Relaxed crystal structures

LuGeO3Cl (C2/m), relaxed in HSE06:
{"group": "C2/m", "cell": {"a": 9.494, "b": 3.819, "c": 9.648, "beta": 105.75}, "sites": [["Lu", "4i", 0.2227, 0, 0.2076], ["Ge", "4i", 0.3768, 0, 0.5586], ["O", "4i", 0.1708, 0, 0.4446], ["O", "4i", 0.346, 0, 0.7364], ["O", "4i", 0.4216, 0, 0.3805], ["Cl", "4i", 0.1148, 0, 0.9064]]}

GeSeS (P21/c), relaxed in HSE06:
{"group": "P2_1/c", "cell": {"a": 6.969, "b": 8.714, "c": 6.072, "beta": 102.38}, "sites": [["Ge", "4e", 0.1124, 0.1393, 0.1187], ["Se", "4e", 0.2281, 0.601, 0.5176], ["S", "4e", 0.229, 0.1493, 0.4903]]}
